Relaxed surfaces of Sc8SnGa3Ag4 (P4/mmm)

Miller indices refer to the conventional cell with roughly a = 6.8 Å, c = 6.8 Å. A slab's termination, or an adsorbate's site, needn't be the most stable one. Unless it was free, the lattice is the bulk crystal's, which may come from another functional.

A (101) slab (12 Ag, 9 Ga, 24 Sc and 3 Sn atoms), relaxed in r2SCAN with the first 16 atoms held:
48
Lattice="6.803 0 0 0 9.6696 0 0 0 27.0298" pbc="T T F"
Ag 0 0.097 12.323
Ag 3.402 0.097 12.323
Sc 1.731 2.519 12.285
Sc 5.072 2.519 12.285
Ga 0 4.932 12.323
Ag 3.402 4.932 12.323
Sc 1.731 7.345 12.362
Sc 5.072 7.345 12.362
Sc 1.731 0.083 14.745
Sc 5.072 0.083 14.745
Sn 0 2.539 14.74
Ga 3.402 2.539 14.74
Sc 1.731 4.995 14.736
Sc 5.072 4.995 14.736
Ag 0 7.374 14.74
Ga 3.402 7.374 14.74
Ga 0 0.117 7.338
Sc 1.66 2.462 7.534
Sc 5.143 2.462 7.534
Sc 1.685 7.423 7.452
Sc 5.118 7.423 7.452
Ag 3.402 4.943 7.617
Ag 3.402 0.103 7.687
Ag 0 4.929 7.658
Sc 1.716 0.143 9.916
Sc 5.087 0.143 9.916
Ga 3.402 2.521 9.864
Sc 1.744 4.896 9.901
Sc 5.059 4.896 9.901
Sn 0 7.347 9.919
Ga 3.402 7.352 9.866
Ag 0 2.559 9.96
Ag 0 4.817 17.135
Ag 3.402 4.845 17.111
Sc 1.678 7.3 17.134
Sc 5.125 7.3 17.134
Ag 3.402 9.586 17.109
Ga 0 0.046 17.178
Sc 1.753 2.446 17.191
Sc 5.05 2.446 17.191
Ag 0 2.55 19.354
Sc 1.741 0.075 19.546
Sc 5.062 0.075 19.546
Sc 1.758 4.991 19.549
Sc 5.045 4.991 19.549
Ga 3.402 2.563 19.611
Ga 3.402 7.409 19.598
Sn 0 7.357 19.91

A (110) slab (12 Ag, 9 Ga, 24 Sc and 3 Sn atoms), relaxed in r2SCAN with the first 16 atoms held:
48
Lattice="6.8717 0 0 0 9.6209 0 0 0 26.9693" pbc="T T F"
Ag 0 0 12.26
Sn 3.436 0 12.26
Sc 1.694 2.448 12.26
Sc 5.178 2.448 12.26
Ga 0 4.81 12.26
Ag 3.436 4.81 12.26
Sc 1.694 7.173 12.26
Sc 5.178 7.173 12.26
Sc 1.694 4.81 14.623
Sc 5.178 4.81 14.623
Sc 1.694 0 14.709
Sc 5.178 0 14.709
Ag 0 2.405 14.666
Ga 3.436 2.405 14.666
Ag 0 7.216 14.666
Ga 3.436 7.216 14.666
Sn 3.436 4.81 6.972
Ga 0 0 7.403
Sc 1.734 2.371 7.5
Sc 5.138 2.371 7.5
Sc 1.734 7.25 7.5
Sc 5.138 7.25 7.5
Ag 3.436 0 7.685
Ag 0 4.81 7.697
Sc 1.665 0 9.829
Sc 5.206 0 9.829
Sc 1.771 4.81 9.84
Sc 5.1 4.81 9.84
Ga 3.436 2.411 9.86
Ag 0 2.467 9.877
Ag 0 7.154 9.877
Ga 3.436 7.21 9.86
Ag 3.436 0 17.024
Sn 3.436 4.81 17.039
Ga 0 0 17.132
Sc 1.698 2.359 17.067
Sc 5.173 2.359 17.067
Sc 1.698 7.262 17.067
Sc 5.173 7.262 17.067
Ag 0 4.81 17.172
Ag 0 2.417 19.274
Ag 0 7.204 19.274
Sc 1.788 0 19.474
Sc 5.084 0 19.474
Sc 1.801 4.81 19.527
Sc 5.071 4.81 19.527
Ga 3.436 2.38 19.597
Ga 3.436 7.241 19.597

A (100) slab (8 Ag, 6 Ga, 16 Sc and 2 Sn atoms), relaxed in r2SCAN with the first 16 atoms held:
32
Lattice="6.803 0 0 0 6.8717 0 0 0 26.7748" pbc="T T F"
Ag 0 0 10.852
Ga 3.402 0 10.852
Ga 0 3.436 10.852
Ag 3.402 3.436 10.852
Sc 1.731 1.694 12.522
Sc 5.072 1.694 12.522
Sc 1.731 5.178 12.522
Sc 5.072 5.178 12.522
Ag 0 0 14.253
Ag 3.402 0 14.253
Sn 0 3.436 14.253
Ga 3.402 3.436 14.253
Sc 1.731 1.694 15.984
Sc 5.072 1.694 15.984
Sc 1.731 5.178 15.984
Sc 5.072 5.178 15.984
Sn 0 3.436 7.448
Ag 3.402 0 7.523
Ag 0 0 7.559
Ga 3.402 3.436 7.703
Sc 1.724 1.696 9.152
Sc 5.079 1.696 9.152
Sc 1.724 5.175 9.152
Sc 5.079 5.175 9.152
Ag 0 0 17.62
Ga 3.402 0 17.694
Ga 0 3.436 17.787
Ag 3.402 3.436 17.821
Sc 1.695 1.681 19.248
Sc 5.108 1.681 19.248
Sc 1.695 5.191 19.248
Sc 5.108 5.191 19.248

A (001) slab (8 Ag, 6 Ga, 16 Sc and 2 Sn atoms), relaxed in r2SCAN with the first 16 atoms held:
32
Lattice="6.803 0 0 0 6.803 0 0 0 26.9495" pbc="T T F"
Sn 0 0 10.886
Ga 3.402 0 10.886
Ga 0 3.402 10.886
Ag 3.402 3.402 10.886
Sc 1.731 1.731 12.628
Sc 5.072 1.731 12.628
Sc 1.731 5.072 12.628
Sc 5.072 5.072 12.628
Ag 0 0 14.322
Ag 3.402 0 14.322
Ag 0 3.402 14.322
Ga 3.402 3.402 14.322
Sc 1.731 1.731 16.016
Sc 5.072 1.731 16.016
Sc 1.731 5.072 16.016
Sc 5.072 5.072 16.016
Ag 0 0 7.363
Ag 3.402 0 7.475
Ag 0 3.402 7.475
Ga 3.402 3.402 7.565
Sc 1.717 1.717 9.1
Sc 5.086 1.717 9.1
Sc 1.717 5.086 9.1
Sc 5.086 5.086 9.1
Sn 0 0 17.749
Ga 3.402 0 17.801
Ga 0 3.402 17.801
Ag 3.402 3.402 17.834
Sc 1.717 1.717 19.416
Sc 5.086 1.717 19.416
Sc 1.717 5.086 19.416
Sc 5.086 5.086 19.416
